Relaxed point defects in Cu2CdIn2Se5 (Cm)

Each is one defect in a periodic cell, named by the atoms that it adds and removes. Nearby atoms may have rearranged, and its site needn't be the most stable one. Unless it was free, the lattice is the bulk crystal's, which may come from another functional.

In in place of one Cu atom (Cd5Cu9In11Se25, charge +2), loosely relaxed in r2SCAN+rVV10:
50
Lattice="-1.5694 8.2794 5.6089 9.2028 2.0698 5.6124 3.1388 4.1397 -11.2177" pbc="T T T"
In 4.202 6.292 -7.725
In 8.127 6.215 -6.716
Cu 1.564 4.148 -5.567
Se 5.779 6.211 -5.637
In 12.319 6.205 -5.604
Cu 1.562 8.212 -5.536
Se 9.868 6.203 -4.742
Cu 5.384 4.139 -4.497
Cu 5.372 8.277 -4.465
Se 3.111 4.153 -3.741
Se 3.106 8.262 -3.715
Se 3.199 12.41 -3.603
Cd 9.485 8.377 -3.191
Se 6.903 4.137 -2.61
Se 6.903 8.282 -2.603
Se 6.933 12.396 -2.614
In 2.791 2.077 -2.22
In 2.656 6.191 -2.165
In 2.637 10.245 -2.109
Se 11.096 12.26 -1.247
Se 11.046 8.258 -1.139
In 6.611 6.208 -1.01
In 6.604 10.333 -0.997
Se 4.219 2.069 -0.033
Se 4.206 6.204 -0.047
Cu 0.014 8.285 -0.023
Se 4.209 10.342 -0.024
Cu -0.003 4.205 0.065
Se 8.471 6.236 0.773
Se 8.466 10.351 0.783
Cu 3.823 4.144 1.122
Cu 3.811 8.262 1.118
Se 1.525 8.285 1.845
Se 1.551 4.131 1.874
Cd 7.917 4.154 2.254
Cd 7.956 8.283 2.351
Cd 7.925 12.308 2.425
Se 5.361 4.159 2.988
Se 5.353 8.285 2.989
In 1.21 6.227 3.384
Se 9.534 4.281 4.36
Se 9.489 8.283 4.45
Se 9.481 12.443 4.48
In 5.055 6.234 4.585
In 5.058 10.346 4.588
Se 2.645 6.183 5.561
Se 6.902 6.193 6.383
Se 6.924 10.358 6.377
Cu 2.303 8.265 6.689
Cd 6.347 8.293 7.861

In in place of one Cd atom (Cd4Cu10In11Se25, charge +1), loosely relaxed in r2SCAN+rVV10:
50
Lattice="-1.5694 8.2794 5.6089 9.2028 2.0698 5.6124 3.1388 4.1397 -11.2177" pbc="T T T"
In 4.221 6.2 -7.797
In 8.188 6.244 -6.604
Se 5.777 6.198 -5.665
Cu 1.57 4.145 -5.584
Cu 1.581 12.404 -5.583
Se 10.047 6.219 -4.823
Cu 5.389 4.131 -4.492
Cu 5.364 8.266 -4.479
Se 3.107 4.146 -3.732
Se 3.085 8.286 -3.745
Se 3.109 12.402 -3.723
Cd 9.527 8.256 -3.226
Se 6.935 4.138 -2.615
Se 6.922 8.272 -2.619
Se 6.97 12.424 -2.62
In 2.652 2.095 -2.177
In 2.647 6.214 -2.193
In 2.64 10.335 -2.176
Se 11.049 12.423 -1.203
Se 11.068 8.278 -1.145
In 6.603 6.203 -1.011
In 6.616 10.318 -1.003
Se 4.194 6.197 -0.055
Se 4.207 10.339 -0.054
Se 4.208 2.066 -0.04
Cu -0.001 4.134 0.018
Cu 0.017 8.268 0.004
Cu 10.772 10.362 -0.01
Se 8.467 6.208 0.775
Se 8.476 10.363 0.774
Cu 3.81 4.132 1.135
Cu 3.808 8.265 1.113
Se 1.53 4.133 1.879
Se 1.529 8.301 1.88
Cd 7.985 8.287 2.332
Cd 7.972 4.177 2.369
Cd 7.972 12.424 2.351
Se 5.365 4.154 2.999
Se 5.37 8.286 2.983
In 1.132 6.218 3.394
Se 9.49 4.127 4.473
Se 9.486 8.266 4.455
Se 9.48 12.419 4.469
In 5.022 6.234 4.575
In 5.027 10.35 4.57
Se 2.625 6.203 5.569
Se 6.89 6.234 6.42
Se 6.902 10.335 6.411
Cu 2.25 8.282 6.732
In 6.399 8.294 7.932

Cd in place of one Cu atom (Cd11Cu19In20Se50, charge +1), relaxed in r2SCAN+rVV10:
100
Lattice="-7.6334 2.0698 -11.2213 3.1388 -8.2794 -11.2177 -12.3416 -6.2095 5.6053" pbc="T T T"
Se -5.767 -8.282 -17.971
Se -5.769 -4.156 -17.971
Se -12.623 -10.347 -16.879
Cu -6.073 -6.22 -16.819
Cu -6.062 -2.09 -16.813
Se -8.376 -6.217 -16.059
Cu -13.034 -8.282 -15.709
Cu -2.256 -6.221 -15.696
Se -4.537 -6.217 -14.958
Se -15.171 -12.421 -14.784
Cd -8.872 -8.278 -14.491
Cd -8.869 -4.155 -14.487
Se -11.479 -8.27 -13.846
Se -0.705 -6.195 -13.827
In -15.742 -10.277 -13.352
In -5.003 -8.284 -13.421
In -4.971 -4.155 -13.407
Se -7.297 -0.185 -12.491
Se -7.354 -8.297 -12.38
Se -7.334 -4.187 -12.387
In -11.786 -10.336 -12.26
In -1.089 -8.282 -12.292
In -11.79 -6.205 -12.243
Se -3.457 -8.28 -11.279
Se -14.191 -6.218 -11.268
Se -3.424 -4.141 -11.272
Se -14.174 -10.357 -11.25
Cu -7.642 -10.365 -11.224
Cd 3.125 -8.282 -11.217
Cu -7.648 -6.24 -11.211
Cu -7.635 -2.162 -11.186
Se -9.943 -10.326 -10.458
Se -9.946 -6.209 -10.443
Se -9.937 -2.084 -10.437
Se 0.621 -8.282 -10.341
Cu -3.835 -10.354 -10.113
Cu -14.581 -8.285 -10.093
Cu -3.842 -6.206 -10.115
Cu -14.6 -4.149 -10.102
Cu -3.815 -2.083 -10.089
Se -6.109 -10.325 -9.363
Se -16.861 -8.305 -9.359
Se -6.114 -6.213 -9.353
Se -6.094 -2.087 -9.339
Cd -10.474 -12.402 -8.952
Cd -10.43 -8.271 -8.874
Cd -10.433 -4.155 -8.867
Cd 0.294 -6.125 -8.813
Cd -10.474 -0.089 -8.817
Se -2.305 -10.359 -8.219
Se -13.035 -8.273 -8.22
Se -2.309 -6.21 -8.226
Se -13.048 -4.141 -8.227
Se -2.266 -2.073 -8.22
In -6.457 -12.398 -7.833
In -6.541 -8.268 -7.794
In -17.219 -6.232 -7.829
In -6.553 -4.161 -7.795
In -6.537 -0.076 -7.741
Se -8.873 -12.234 -6.878
Se -8.903 -8.229 -6.769
Se -8.909 -4.127 -6.761
In -13.36 -10.331 -6.621
In -2.596 -8.283 -6.628
In -13.336 -6.205 -6.624
In -2.605 -4.145 -6.631
In -13.35 -2.079 -6.624
Se -4.999 -8.286 -5.658
Se -15.748 -6.222 -5.656
Se -5.003 -4.149 -5.66
Cu -9.208 -10.254 -5.572
Cu -9.195 -6.18 -5.579
Cu -9.206 -2.068 -5.592
Se -4.972 -0.014 -5.632
Se -11.509 -10.338 -4.823
Se -11.498 -6.209 -4.821
Se -0.742 -4.171 -4.848
Se -11.508 -2.071 -4.827
Cu -5.398 -6.218 -4.493
Cu -16.088 -4.142 -4.505
Cu -5.39 -2.089 -4.482
Se -7.672 -10.331 -3.724
Se -7.668 -6.202 -3.723
Se -7.67 -2.073 -3.732
Cd -11.997 -8.265 -3.253
Cd -11.97 -4.137 -3.26
Cd -1.272 -2.093 -3.337
Se -3.843 -6.21 -2.622
Se -14.575 -4.138 -2.611
Se -3.843 -2.089 -2.608
In -8.113 -8.257 -2.174
In -8.108 -4.135 -2.182
Se -10.474 -8.3 -1.144
Se -10.464 -4.158 -1.143
In -14.922 -6.21 -1.033
In -4.159 -4.162 -1.009
Cu -10.773 -6.23 0.005
Se -6.56 -4.147 -0.045
Se -13.074 -6.215 0.776
Se -9.246 -6.212 1.867

One Cu vacancy (Cd10Cu19In20Se50, charge -1), loosely relaxed in r2SCAN+rVV10:
99
Lattice="-7.6334 2.0698 -11.2213 3.1388 -8.2794 -11.2177 -12.3416 -6.2095 5.6053" pbc="T T T"
Cu -4.438 -6.207 -22.319
Se -5.751 -8.296 -17.968
Se -5.753 -4.142 -17.958
Se -12.627 -10.417 -16.815
Cu -6.054 -6.225 -16.813
Cu -6.062 -2.081 -16.783
Se -8.367 -6.218 -16.034
Cu -13.024 -8.308 -15.732
Cu -2.245 -6.219 -15.696
Se -15.174 -12.416 -14.943
Se -4.529 -6.21 -14.934
Cd -8.868 -8.296 -14.474
Cd -8.861 -4.147 -14.468
Se -11.482 -8.288 -13.828
Se -0.692 -6.212 -13.815
In -15.741 -10.406 -13.419
In -4.973 -8.28 -13.391
In -4.964 -4.137 -13.388
Se -7.337 -8.292 -12.357
Se -7.331 -4.14 -12.36
In -11.788 -10.403 -12.26
Se -7.322 0.019 -12.35
In -1.003 -8.278 -12.212
In -11.794 -6.228 -12.229
Se -14.191 -10.35 -11.264
Se -3.416 -8.288 -11.253
Se -14.198 -6.212 -11.257
Cu -7.652 -10.369 -11.196
Cu -7.636 -6.214 -11.201
Se -3.422 -4.152 -11.244
Cu -7.625 -2.06 -11.203
Se -9.959 -10.352 -10.428
Se 0.851 -8.283 -10.413
Se -9.945 -6.207 -10.424
Se -9.937 -2.078 -10.423
Cu -3.828 -10.36 -10.082
Cu -14.6 -8.284 -10.081
Cu -3.818 -6.223 -10.068
Cu -14.608 -4.143 -10.078
Cu -3.825 -2.049 -10.109
Se -6.113 -10.368 -9.326
Se -16.877 -8.268 -9.311
Se -6.108 -6.21 -9.323
Se -6.104 -2.059 -9.321
Cd -10.435 -8.282 -8.862
Cd -10.421 -0.003 -8.852
Cd -10.408 -12.421 -8.848
Cd 0.354 -6.214 -8.845
Cd -10.45 -4.142 -8.848
Se -2.262 -10.355 -8.21
Se -13.04 -8.279 -8.209
Se -2.261 -6.206 -8.196
Se -13.048 -4.143 -8.2
Se -2.281 -2.061 -8.211
In -6.543 -8.295 -7.789
In -6.548 -4.125 -7.787
In -6.534 0.06 -7.809
In -6.49 -12.425 -7.724
In -17.266 -6.208 -7.722
Se -8.906 -8.299 -6.751
Se -8.887 -12.442 -6.742
Se -8.907 -4.155 -6.746
In -13.361 -10.349 -6.617
In -2.585 -8.289 -6.615
In -13.421 -6.222 -6.598
In -2.581 -4.12 -6.612
In -13.412 -2.067 -6.599
Se -4.984 -0.014 -5.652
Cu -9.209 -10.373 -5.582
Se -4.991 -8.28 -5.65
Se -15.771 -6.151 -5.593
Cu -9.223 -6.23 -5.588
Se -4.99 -4.143 -5.649
Cu -9.214 -2.081 -5.588
Se -11.518 -10.349 -4.807
Se -11.532 -6.2 -4.82
Se -0.74 -4.141 -4.801
Se -11.525 -2.088 -4.82
Cu -5.401 -6.213 -4.482
Cu -5.383 -2.078 -4.465
Se -7.669 -10.364 -3.715
Se -7.684 -6.221 -3.719
Se -7.673 -2.072 -3.72
Cd -12.009 -8.264 -3.25
Cd -12.082 -4.143 -3.227
Cd -1.208 -2.063 -3.233
Se -14.686 -4.139 -2.676
Se -3.844 -6.216 -2.6
Se -3.829 -2.072 -2.591
In -8.118 -8.302 -2.175
In -8.13 -4.146 -2.18
Se -10.479 -8.292 -1.136
Se -10.489 -4.159 -1.149
In -14.922 -6.153 -1.039
In -4.158 -4.144 -1
Cu -10.783 -6.225 0.036
Se -6.569 -4.149 -0.044
Se -13.096 -6.212 0.79
Se -9.254 -6.213 1.91

Cu in place of one Cd atom (Cd9Cu21In20Se50, charge -1), relaxed in r2SCAN+rVV10:
100
Lattice="-7.6334 2.0698 -11.2213 3.1388 -8.2794 -11.2177 -12.3416 -6.2095 5.6053" pbc="T T T"
Cu -4.47 -6.213 -22.399
Se -5.785 -8.305 -17.962
Se -5.76 -4.145 -17.966
Se -12.617 -10.362 -16.869
Cu -6.078 -6.226 -16.813
Cu -6.063 -2.064 -16.807
Se -8.387 -6.238 -16.03
Cu -13.036 -8.288 -15.705
Cu -2.25 -6.214 -15.689
Se -15.265 -12.42 -14.93
Se -4.538 -6.208 -14.942
Cd -8.845 -8.363 -14.499
Cd -8.87 -4.154 -14.481
Se -11.468 -8.279 -13.834
Se -0.695 -6.203 -13.811
In -15.733 -10.351 -13.388
In -4.984 -8.285 -13.398
In -4.972 -4.136 -13.398
Se -7.34 -8.287 -12.358
Se -7.339 -4.143 -12.372
Se -7.325 0.006 -12.376
In -11.758 -10.401 -12.284
In -1.01 -8.275 -12.217
In -11.793 -6.221 -12.237
Se -14.163 -10.355 -11.266
Se -3.421 -8.278 -11.257
Se -14.197 -6.21 -11.266
Se -3.428 -4.138 -11.254
Cu -7.645 -10.402 -11.247
Cu -7.645 -6.213 -11.203
Cu -7.652 -2.068 -11.223
Se -9.948 -10.338 -10.431
Se 0.842 -8.274 -10.413
Se -9.953 -6.203 -10.425
Se -9.963 -2.068 -10.441
Cu -3.835 -10.355 -10.091
Cu -14.59 -8.284 -10.087
Cu -3.832 -6.209 -10.078
Cu -14.607 -4.14 -10.09
Cu -3.84 -2.066 -10.075
Se -6.129 -10.352 -9.353
Se -16.874 -8.274 -9.334
Se -6.118 -6.207 -9.326
Se -6.13 -2.066 -9.337
Cd -10.419 -12.412 -8.872
Cd -10.445 -8.282 -8.861
Cd 0.343 -6.192 -8.856
Cd -10.46 -4.134 -8.856
Cd -10.447 0 -8.858
Se -2.283 -10.364 -8.203
Se -13.05 -8.257 -8.196
Se -2.273 -6.204 -8.204
Se -13.063 -4.135 -8.202
Se -2.267 -2.059 -8.214
In -6.526 -12.417 -7.785
In -6.573 -8.288 -7.792
In -17.293 -6.184 -7.799
In -6.572 -4.134 -7.785
In -6.556 0.002 -7.777
Se -8.897 -12.421 -6.753
Se -8.931 -8.261 -6.736
Se -8.928 -4.143 -6.744
In -13.36 -10.334 -6.617
In -2.594 -8.289 -6.621
In -13.307 -6.19 -6.552
In -2.592 -4.119 -6.62
In -13.307 -2.081 -6.555
Se -5.005 -8.282 -5.661
Se -15.758 -6.207 -5.653
Se -5 -4.132 -5.654
Se -4.969 0.011 -5.666
Cu -9.217 -10.35 -5.589
Cu -9.28 -2.084 -5.555
Cu -9.271 -6.199 -5.544
Se -11.523 -10.32 -4.803
Se -0.745 -4.146 -4.813
Se -11.542 -6.038 -4.695
Se -11.544 -2.238 -4.695
Cu -5.407 -6.208 -4.489
Cu -5.403 -2.052 -4.489
Cu -16.086 -4.147 -4.417
Se -7.683 -10.348 -3.717
Se -7.682 -6.198 -3.716
Se -7.681 -2.066 -3.729
Cd -11.988 -8.189 -3.281
Cu -12.012 -4.137 -3.273
Cd -1.23 -2.057 -3.261
Se -14.393 -4.132 -2.671
Se -3.85 -6.211 -2.608
Se -3.846 -2.062 -2.606
In -8.127 -8.268 -2.18
In -8.221 -4.128 -2.177
Se -10.626 -4.13 -1.318
Se -10.483 -8.267 -1.14
In -14.904 -6.14 -1.07
In -4.19 -4.137 -1.017
Se -6.599 -4.142 -0.064
Cu -10.791 -6.142 -0.047
Se -13.091 -6.207 0.781
Se -9.269 -6.189 1.851
